Relaxed surfaces of Mg2AuGa8 (P4/mmm)

Miller indices refer to the conventional cell with roughly a = 4.2 Å, c = 11.4 Å. A slab's termination, or an adsorbate's site, needn't be the most stable one. Unless it was free, the lattice is the bulk crystal's, which may come from another functional.

A (001) slab (1 Au, 8 Ga and 2 Mg atoms), relaxed in r2SCAN with the first 3 atoms held:
11
Lattice="4.1831 0 0 0 4.1831 0 0 0 23.7858" pbc="T T F"
Ga 2.092 0 11.246
Ga 0 2.092 11.246
Au 0 0 12.884
Ga 2.092 0 7.086
Ga 0 2.092 7.086
Mg 0 0 9.144
Ga 2.092 2.092 9.307
Ga 2.092 0 14.525
Ga 0 2.092 14.525
Ga 2.092 2.092 16.371
Mg 0 0 16.683

A (101) slab (6 Au, 48 Ga and 12 Mg atoms), relaxed in r2SCAN with the first 24 atoms held:
66
Lattice="8.3661 0 0 0 12.189 0 0 0 26.107" pbc="T T F"
Ga 2.092 3.941 11.089
Ga 6.275 3.941 11.089
Ga 0 11.574 11.651
Ga 4.183 11.574 11.651
Mg 0 5.804 11.77
Mg 4.183 5.804 11.77
Ga 2.092 1.149 12.295
Ga 6.275 1.149 12.295
Ga 2.092 7.779 12.491
Ga 6.275 7.779 12.491
Ga 0 3.223 13.054
Ga 4.183 3.223 13.054
Au 0 9.318 13.054
Au 4.183 9.318 13.054
Ga 2.092 10.856 13.616
Ga 6.275 10.856 13.616
Ga 2.092 5.298 13.812
Ga 6.275 5.298 13.812
Mg 0 0.643 14.338
Mg 4.183 0.643 14.338
Ga 0 7.062 14.456
Ga 4.183 7.062 14.456
Ga 2.092 2.506 15.018
Ga 6.275 2.506 15.018
Ga 4.209 0.774 7.784
Ga 8.341 0.774 7.784
Mg 0.2 7.194 7.989
Mg 3.983 7.194 7.989
Ga 6.275 2.359 8.169
Ga 6.275 9.124 8.202
Ga 2.092 9.338 8.232
Ga 2.092 2.198 8.282
Ga 2.092 4.804 8.454
Ga 4.821 4.554 8.772
Ga 7.728 4.554 8.772
Au 4.245 10.619 8.97
Au 8.304 10.619 8.97
Ga 6.275 0.008 9.707
Ga 6.275 6.736 9.789
Ga 2.092 12.073 9.754
Ga 2.092 6.931 10.069
Mg 4.191 2.112 10.404
Mg 8.358 2.112 10.404
Ga 4.25 8.515 10.513
Ga 8.299 8.515 10.513
Ga 0.067 10.121 15.594
Ga 4.116 10.121 15.594
Mg 0.008 4.334 15.703
Mg 4.175 4.334 15.703
Ga 6.275 11.704 16.038
Ga 2.092 11.899 16.318
Ga 2.092 6.439 16.4
Ga 6.275 6.562 16.353
Au 0.062 8.016 17.137
Au 4.121 8.016 17.137
Ga 0.638 1.893 17.335
Ga 3.545 1.893 17.335
Ga 6.275 1.643 17.653
Ga 6.275 4.249 17.825
Ga 2.092 4.087 17.938
Ga 6.275 9.298 17.875
Ga 2.092 9.512 17.905
Mg 4.383 11.441 18.118
Mg 8.166 11.441 18.118
Ga 0.025 5.672 18.323
Ga 4.158 5.672 18.323

A (113) slab (5 Au, 40 Ga and 10 Mg atoms), relaxed in r2SCAN with the first 11 atoms held:
55
Lattice="5.9157 0 0 2.9579 14.485 0 0 0 24.04" pbc="T T F"
Ga 5.916 13.64 11.836
Ga 4.437 11.25 11.855
Ga 7.395 11.25 11.855
Ga 1.479 1.806 12.02
Ga 4.437 1.806 12.02
Au 5.916 9.049 12.02
Mg 2.958 13.818 11.974
Mg 2.958 4.28 12.066
Ga 5.916 4.458 12.204
Ga 1.479 6.848 12.185
Ga 4.437 6.848 12.185
Ga 1.438 0.021 7.169
Ga 4.477 0.027 7.168
Ga 2.959 2.461 7.25
Mg 5.916 2.543 7.233
Ga 1.527 4.994 7.334
Ga 4.426 5.013 7.326
Mg 2.953 7.553 7.336
Ga 7.513 10.244 7.343
Ga 4.312 10.245 7.356
Au 5.916 12.286 7.4
Ga 5.908 7.9 7.5
Ga 4.41 12.906 9.525
Ga 7.417 12.906 9.527
Ga 5.922 0.854 9.6
Mg 2.964 0.961 9.677
Ga 1.527 3.485 9.675
Ga 4.388 3.5 9.668
Mg 5.926 5.943 9.689
Au 2.957 10.673 9.746
Ga 4.503 8.558 9.777
Ga 7.332 8.555 9.781
Ga 2.964 6.204 9.912
Ga 2.951 11.894 14.128
Au 2.959 7.425 14.294
Ga 4.5 9.543 14.259
Ga 7.328 9.54 14.263
Ga 1.431 0.128 14.365
Ga 4.486 0.113 14.372
Mg 5.909 2.652 14.363
Ga 2.952 2.759 14.44
Mg 5.905 12.154 14.351
Ga 1.506 5.192 14.515
Ga 4.414 5.192 14.513
Ga 5.923 10.198 16.54
Au 5.915 5.812 16.64
Ga 1.603 7.853 16.685
Ga 4.319 7.854 16.697
Mg 2.963 10.545 16.704
Ga 4.389 13.104 16.706
Ga 7.405 13.085 16.714
Mg 2.958 1.069 16.807
Ga 5.915 1.151 16.79
Ga 1.52 3.592 16.871
Ga 4.397 3.586 16.872

A (102) slab (8 Au, 64 Ga and 16 Mg atoms), relaxed in r2SCAN with the first 34 atoms held:
88
Lattice="4.1831 0 0 0 28.3595 0 0 0 27.8296" pbc="T T F"
Ga 0 9.332 11.504
Ga 0 23.512 11.504
Ga 2.092 2.703 11.841
Ga 2.092 16.883 11.841
Au 0 6.776 12.226
Ga 2.092 13.866 12.226
Au 0 20.955 12.226
Ga 2.092 28.045 12.226
Ga 2.092 10.848 12.612
Ga 2.092 25.028 12.612
Ga 0 4.219 12.948
Ga 0 18.399 12.948
Ga 2.092 8.098 13.193
Ga 2.092 22.278 13.193
Mg 0 1.287 13.396
Mg 0 15.467 13.396
Ga 0 12.632 13.915
Ga 0 26.811 13.915
Mg 0 9.797 14.434
Mg 0 23.976 14.434
Ga 2.092 2.985 14.637
Ga 2.092 17.165 14.637
Ga 0 6.864 14.881
Ga 0 21.044 14.881
Ga 2.092 0.235 15.218
Ga 2.092 14.415 15.218
Au 0 4.308 15.604
Ga 2.092 11.398 15.604
Au 0 18.487 15.604
Ga 2.092 25.577 15.604
Ga 2.092 8.38 15.989
Ga 2.092 22.56 15.989
Ga 0 1.751 16.326
Ga 0 15.931 16.326
Ga 0 3.463 7.346
Mg 0 0.598 7.704
Ga 2.092 7.831 7.859
Mg 0 14.474 7.936
Ga 2.092 22.307 8.004
Ga 0 11.729 8.137
Ga 0 26.186 8.076
Ga 2.092 5.133 8.266
Ga 2.092 19.754 8.61
Au 0 9.181 8.73
Mg 0 17.913 8.739
Au 0 23.632 8.78
Ga 2.092 2.16 8.919
Ga 2.092 16.022 8.946
Ga 2.092 27.602 9.324
Ga 2.092 13.202 9.404
Ga 0 6.668 9.489
Ga 0 21.035 9.567
Ga 2.092 24.911 9.742
Ga 2.092 10.507 9.755
Mg 0 3.798 10.135
Ga 0 0.902 10.57
Ga 0 15.396 10.644
Ga 2.092 5.584 11.1
Mg 0 12.293 11.108
Mg 0 26.42 11.095
Ga 2.092 19.57 11.243
Ga 2.092 19.873 16.587
Ga 2.092 5.5 16.73
Mg 0 13.023 16.735
Mg 0 27.15 16.722
Ga 0 24.047 17.185
Ga 0 10.181 17.26
Mg 0 7.286 17.694
Ga 2.092 0.576 18.074
Ga 2.092 14.532 18.087
Ga 0 4.415 18.341
Ga 0 18.408 18.263
Ga 2.092 26.24 18.426
Ga 2.092 11.841 18.506
Ga 2.092 8.924 18.91
Ga 2.092 23.421 18.883
Au 0 15.811 19.05
Au 0 1.902 19.1
Mg 0 21.53 19.09
Ga 2.092 19.689 19.219
Ga 2.092 5.951 19.563
Ga 0 27.714 19.692
Ga 0 13.257 19.754
Ga 2.092 17.136 19.826
Mg 0 24.969 19.894
Ga 2.092 3.252 19.971
Mg 0 10.486 20.126
Ga 0 7.621 20.483

A (103) slab (8 Au, 64 Ga and 16 Mg atoms), relaxed in r2SCAN with the first 34 atoms held:
88
Lattice="8.3661 0 0 0 16.9869 0 0 0 25.5971" pbc="T T F"
Ga 0 10.365 11.189
Ga 4.183 10.365 11.189
Mg 0 13.328 11.334
Mg 4.183 13.328 11.334
Mg 0 2.104 11.444
Mg 4.183 2.104 11.444
Au 0 7.716 11.389
Au 4.183 7.716 11.389
Ga 0 16.21 11.389
Ga 4.183 16.21 11.389
Ga 0 5.067 11.588
Ga 4.183 5.067 11.588
Ga 2.092 8.82 12.599
Ga 6.275 8.82 12.599
Ga 2.092 11.631 12.576
Ga 6.275 11.631 12.576
Ga 2.092 14.665 12.799
Ga 6.275 14.665 12.799
Ga 2.092 0.711 13.021
Ga 6.275 0.711 13.021
Ga 2.092 3.522 12.998
Ga 6.275 3.522 12.998
Ga 0 7.275 14.009
Ga 4.183 7.275 14.009
Au 0 4.626 14.208
Au 4.183 4.626 14.208
Mg 0 10.238 14.153
Mg 4.183 10.238 14.153
Ga 0 13.119 14.208
Ga 4.183 13.119 14.208
Mg 0 16.001 14.263
Mg 4.183 16.001 14.263
Ga 0 1.977 14.408
Ga 4.183 1.977 14.408
Ga 6.275 7.234 7.431
Ga 6.275 9.837 7.423
Ga 2.092 9.856 7.363
Ga 2.092 7.16 7.618
Ga 2.092 4.585 7.708
Mg 4.786 4.966 7.977
Mg 7.763 4.966 7.977
Ga 0.721 2.398 8.293
Ga 3.462 2.398 8.293
Ga 4.19 13.687 8.391
Ga 8.359 13.687 8.391
Ga 6.275 2.28 8.484
Au 0.007 10.911 8.537
Au 4.176 10.911 8.537
Ga 4.208 8.229 8.744
Ga 8.341 8.229 8.744
Mg 4.686 16.819 8.735
Mg 7.864 16.819 8.735
Ga 2.092 12.042 9.724
Ga 6.275 12.07 9.658
Ga 2.092 14.827 9.718
Ga 6.275 14.772 9.886
Ga 2.092 0.579 9.972
Ga 6.275 6.714 10.112
Ga 2.092 6.643 10.219
Ga 2.092 3.946 10.348
Ga 6.275 4.006 10.392
Ga 2.092 8.336 15.205
Ga 6.275 8.396 15.249
Ga 6.275 5.699 15.378
Ga 2.092 5.628 15.485
Ga 6.275 11.763 15.626
Ga 2.092 14.557 15.712
Ga 2.092 0.272 15.939
Ga 6.275 0.3 15.873
Ga 6.275 14.502 15.879
Ga 0.025 4.113 16.853
Ga 4.158 4.113 16.853
Mg 0.503 12.51 16.862
Mg 3.68 12.51 16.862
Au 4.19 1.431 17.06
Au 8.359 1.431 17.06
Ga 2.092 10.062 17.113
Ga 0.007 15.642 17.206
Ga 4.176 15.642 17.206
Ga 4.904 9.944 17.304
Ga 7.645 9.944 17.304
Mg 0.603 7.376 17.62
Mg 3.58 7.376 17.62
Ga 6.275 7.757 17.889
Ga 6.275 5.182 17.979
Ga 2.092 2.505 18.174
Ga 6.275 2.486 18.234
Ga 2.092 5.108 18.166

A (112) slab (4 Au, 32 Ga and 8 Mg atoms), relaxed in r2SCAN with the first 19 atoms held:
44
Lattice="5.9157 0 0 0 12.8868 0 0 0 24.2692" pbc="T T F"
Mg 0 4.132 10.136
Ga 2.958 4.332 10.24
Ga 1.479 1.691 10.54
Ga 4.437 1.691 10.54
Ga 0 11.936 10.84
Mg 2.958 12.137 10.943
Ga 1.479 9.59 11.292
Ga 4.437 9.59 11.292
Au 0 7.456 11.854
Ga 1.479 5.321 12.416
Ga 4.437 5.321 12.416
Mg 2.958 2.774 12.764
Ga 0 2.975 12.868
Ga 1.479 0.333 13.168
Ga 4.437 0.333 13.168
Ga 2.958 10.579 13.467
Mg 0 10.779 13.571
Ga 1.479 8.232 13.919
Ga 4.437 8.232 13.919
Ga 1.337 7.899 7.257
Ga 4.578 7.899 7.257
Mg 2.958 5.437 7.436
Ga 0 5.434 7.617
Ga 1.558 2.957 7.974
Ga 4.358 2.957 7.974
Mg 0 0.592 8.227
Ga 2.958 0.375 8.301
Ga 1.354 10.994 8.519
Ga 4.562 10.994 8.519
Au 2.958 9.006 9.133
Ga 1.484 6.727 9.759
Ga 4.431 6.727 9.759
Au 2.958 6.079 14.462
Ga 1.555 3.856 15.105
Ga 4.361 3.856 15.105
Ga 2.958 1.532 15.409
Mg 0 1.53 15.463
Ga 1.452 12.045 15.783
Ga 4.464 12.045 15.783
Ga 0 9.432 16.068
Au 0 5.433 16.343
Mg 2.958 9.763 16.279
Ga 1.626 7.32 16.621
Ga 4.289 7.32 16.621

A (100) slab (3 Au, 24 Ga and 6 Mg atoms), relaxed in r2SCAN with the first 11 atoms held:
33
Lattice="4.1831 0 0 0 11.4488 0 0 0 24.7776" pbc="T T F"
Au 0 0 11.343
Ga 2.092 1.638 11.343
Mg 0 3.741 11.343
Ga 2.092 5.724 11.343
Mg 0 7.707 11.343
Ga 2.092 9.811 11.343
Ga 0 1.638 13.435
Ga 2.092 3.515 13.435
Ga 0 5.724 13.435
Ga 2.092 7.933 13.435
Ga 0 9.811 13.435
Ga 2.092 1.561 6.958
Ga 2.092 9.888 6.958
Mg 0 3.624 7.076
Mg 0 7.824 7.076
Au 0 0 7.29
Ga 2.092 5.724 7.348
Ga 2.092 3.516 9.222
Ga 0 5.724 9.213
Ga 2.092 7.933 9.222
Ga 0 1.68 9.272
Ga 0 9.769 9.272
Ga 2.092 1.641 15.538
Mg 0 3.792 15.45
Mg 0 7.657 15.45
Ga 2.092 9.808 15.538
Au 0 0 15.63
Ga 2.092 5.724 15.605
Ga 2.092 3.591 17.491
Ga 2.092 7.858 17.491
Ga 0 1.848 17.648
Ga 0 9.601 17.648
Ga 0 5.724 17.788

A (111) slab (8 Au, 64 Ga and 16 Mg atoms), relaxed in r2SCAN with the first 38 atoms held:
88
Lattice="5.9157 0 0 0 23.6494 0 0 0 25.7753" pbc="T T F"
Ga 2.958 1.924 10.903
Ga 0 13.749 10.903
Mg 0 2.143 10.96
Ga 1.479 8.389 11.046
Ga 4.437 8.389 11.046
Mg 2.958 13.967 10.96
Ga 1.479 20.214 11.046
Ga 4.437 20.214 11.046
Ga 1.479 11.561 11.865
Ga 4.437 11.561 11.865
Ga 1.479 23.386 11.865
Ga 4.437 23.386 11.865
Mg 0 5.983 11.952
Ga 2.958 6.201 12.008
Mg 2.958 17.807 11.952
Ga 0 18.026 12.008
Ga 1.479 3.693 12.888
Ga 4.437 3.693 12.888
Au 0 9.605 12.888
Ga 1.479 15.517 12.888
Ga 4.437 15.517 12.888
Au 2.958 21.43 12.888
Ga 0 1.184 13.767
Mg 2.958 1.403 13.824
Ga 2.958 13.009 13.767
Mg 0 13.227 13.824
Ga 1.479 7.649 13.91
Ga 4.437 7.649 13.91
Ga 1.479 19.474 13.91
Ga 4.437 19.474 13.91
Ga 1.479 10.821 14.729
Ga 4.437 10.821 14.729
Ga 1.479 22.646 14.729
Ga 4.437 22.646 14.729
Mg 2.958 5.243 14.816
Mg 0 17.067 14.816
Ga 0 5.461 14.872
Ga 2.958 17.286 14.872
Ga 4.504 5.049 7.637
Ga 1.57 16.499 7.555
Ga 5.684 2.675 7.981
Ga 4.315 9.192 8.019
Ga 1.304 9.244 8.148
Ga 2.64 14.11 8.073
Ga 1.173 20.583 8.124
Au 2.861 22.459 8.095
Mg 2.599 3.094 8.203
Mg 5.484 14.683 8.22
Ga 4.494 20.587 8.256
Mg 5.567 18.086 8.806
Ga 1.341 0.659 8.885
Mg 2.643 6.682 8.903
Ga 4.485 12.12 8.864
Ga 4.407 0.607 8.964
Ga 1.221 12.08 8.969
Ga 2.714 18.678 9.017
Ga 5.705 7.077 9.069
Ga 3.507 16.271 9.459
Ga 0.611 4.641 9.551
Au 0.027 22.198 10.044
Au 2.967 10.348 10.079
Ga 3.917 4.419 10.315
Ga 0.991 16.139 10.311
Ga 0.959 2.966 15.46
Ga 3.949 14.895 15.464
Au 2.985 8.837 15.731
Au 0.009 20.687 15.697
Ga 3.569 2.744 16.224
Ga 0.549 14.764 16.316
Ga 2.747 0.308 16.707
Ga 1.449 6.778 16.811
Ga 5.672 12.357 16.759
Ga 4.179 18.954 16.807
Mg 5.601 0.703 16.872
Ga 4.298 6.726 16.89
Ga 1.527 18.914 16.911
Mg 2.609 12.949 16.97
Ga 1.536 10.447 17.519
Mg 5.557 4.291 17.572
Mg 2.526 16.352 17.555
Ga 4.262 21.79 17.627
Au 5.819 8.575 17.681
Ga 4.131 10.452 17.651
Ga 5.598 16.925 17.702
Ga 2.726 4.71 17.794
Ga 1.357 21.843 17.757
Ga 1.546 2.336 18.138
Ga 4.527 14.536 18.22

A (313) slab (9 Au, 72 Ga and 18 Mg atoms), relaxed in r2SCAN with the first 33 atoms held:
99
Lattice="12.189 0 0 -1.4356 13.1499 0 0 0 24.5158" pbc="T T F"
Ga 11.574 1.929 10.92
Ga 1.149 4.117 10.91
Ga 10.856 8.504 10.92
Mg 5.804 1.964 11.033
Ga 3.223 6.34 11.008
Au 9.318 6.34 11.008
Mg 0.643 10.715 10.984
Ga 2.506 12.915 11.008
Ga 7.779 4.176 11.097
Ga 5.298 8.562 11.107
Ga 7.062 10.751 11.097
Ga 1.149 0.125 12.159
Ga 10.856 4.512 12.169
Mg 0.643 6.723 12.233
Ga 10.139 11.087 12.169
Ga 7.779 0.184 12.346
Ga 3.223 2.348 12.258
Au 9.318 2.348 12.258
Ga 7.062 6.759 12.346
Ga 2.506 8.923 12.258
Mg 4.368 11.122 12.282
Ga 5.298 4.57 12.356
Ga 10.856 0.52 13.419
Ga 10.139 7.095 13.419
Ga -0.287 9.283 13.409
Mg 0.643 2.732 13.483
Ga 2.506 4.931 13.508
Mg 4.368 7.13 13.532
Ga 1.788 11.506 13.508
Au 7.882 11.506 13.508
Ga 5.298 0.578 13.606
Ga 7.062 2.767 13.596
Ga 6.344 9.342 13.596
Ga 0.788 0.634 7.066
Ga 9.301 3.108 7.204
Ga 4.691 7.025 7.17
Ga -0.095 7.36 7.179
Ga 2.394 2.802 7.266
Ga 4.492 4.503 7.385
Ga 7.18 7.362 7.431
Mg 2.463 8.569 7.422
Ga 8.703 9.401 7.392
Mg 7.511 0.848 7.504
Au 10.995 5.053 7.581
Au 10.409 0.834 7.93
Mg 1.79 5.466 8.093
Ga 7.676 11.714 8.106
Ga 0.655 11.821 8.126
Ga 4.765 1.91 8.156
Ga -0.715 9.622 8.24
Ga -0.086 2.892 8.432
Ga 8.599 5.54 8.443
Mg 5.606 9.631 8.352
Ga 3.213 12.422 8.458
Ga 6.922 3.414 8.611
Ga 10.58 12.676 9.598
Mg 2.147 1.322 9.686
Mg 5.763 5.955 9.695
Ga -0.562 5.975 9.825
Ga 1.165 7.989 9.786
Ga 3.209 9.962 9.803
Au 9.359 10.372 9.833
Ga 8.691 1.58 9.867
Ga 3.68 3.866 9.946
Ga 7.765 8.236 9.92
Ga 5.531 12.463 9.856
Ga 2.766 0.83 14.57
Ga 9.944 3.116 14.649
Ga 9.435 9.61 14.596
Ga -0.52 5.383 14.659
Au 7.841 7.474 14.682
Ga 1.802 7.884 14.713
Ga 3.847 9.857 14.73
Ga 5.573 11.87 14.69
Mg 4.299 3.374 14.83
Mg -0.752 11.89 14.821
Ga 6.62 5.169 14.917
Ga 11.714 1.282 15.904
Ga 6.533 1.803 16.084
Ga 1.799 5.424 16.057
Ga 8.601 12.305 16.072
Mg -0.595 8.215 16.164
Ga 5.726 8.224 16.276
Ga 1.682 2.786 16.36
Ga 4.356 6.024 16.39
Ga 9.524 6.131 16.41
Mg 3.221 12.379 16.423
Au 8.227 3.862 16.586
Au 6.205 12.793 16.935
Mg 11.125 3.847 17.012
Ga 1.955 0.193 17.131
Ga 8.497 8.444 17.124
Mg 2.548 9.276 17.093
Ga 10.02 10.484 17.085
Ga 4.053 1.893 17.25
Ga 9.335 1.587 17.312
Ga 5.107 10.486 17.337
Ga 0.32 10.82 17.345
Ga 5.659 4.062 17.45

A (100) slab (6 Au, 48 Ga and 12 Mg atoms), relaxed in r2SCAN with the first 32 atoms held:
66
Lattice="4.1831 0 0 0 22.8975 0 0 0 26.8692" pbc="T T F"
Ga 0 1.638 11.343
Ga 2.092 3.515 11.343
Ga 0 5.724 11.343
Ga 2.092 7.933 11.343
Ga 0 9.811 11.343
Ga 0 13.087 11.343
Ga 2.092 14.964 11.343
Ga 0 17.173 11.343
Ga 2.092 19.382 11.343
Ga 0 21.259 11.343
Au 0 0 13.435
Ga 2.092 1.638 13.435
Mg 0 3.741 13.435
Ga 2.092 5.724 13.435
Mg 0 7.707 13.435
Ga 2.092 9.811 13.435
Au 0 11.449 13.435
Ga 2.092 13.087 13.435
Mg 0 15.19 13.435
Ga 2.092 17.173 13.435
Mg 0 19.156 13.435
Ga 2.092 21.259 13.435
Ga 0 1.638 15.526
Ga 2.092 3.515 15.526
Ga 0 5.724 15.526
Ga 2.092 7.933 15.526
Ga 0 9.811 15.526
Ga 0 13.087 15.526
Ga 2.092 14.964 15.526
Ga 0 17.173 15.526
Ga 2.092 19.382 15.526
Ga 0 21.259 15.526
Ga 0 5.724 6.389
Ga 0 1.663 7.303
Ga 2.092 3.18 7.27
Ga 2.092 8.269 7.27
Ga 0 9.786 7.303
Ga 2.092 5.724 7.913
Ga 2.092 13.107 9.023
Ga 2.092 21.239 9.023
Mg 0 4.064 9.167
Mg 0 7.384 9.167
Au 0 11.575 9.186
Mg 0 15.155 9.213
Mg 0 19.192 9.213
Au 0 22.771 9.186
Ga 2.092 1.579 9.442
Ga 2.092 9.87 9.442
Ga 2.092 17.173 9.451
Ga 2.092 5.724 17.418
Ga 2.092 13.028 17.427
Ga 2.092 21.319 17.427
Au 0 0.127 17.683
Mg 0 3.706 17.656
Mg 0 7.743 17.656
Au 0 11.322 17.683
Mg 0 15.513 17.703
Mg 0 18.833 17.703
Ga 2.092 1.658 17.846
Ga 2.092 9.791 17.846
Ga 2.092 17.173 18.957
Ga 0 13.112 19.566
Ga 2.092 14.628 19.599
Ga 2.092 19.718 19.599
Ga 0 21.234 19.566
Ga 0 17.173 20.48
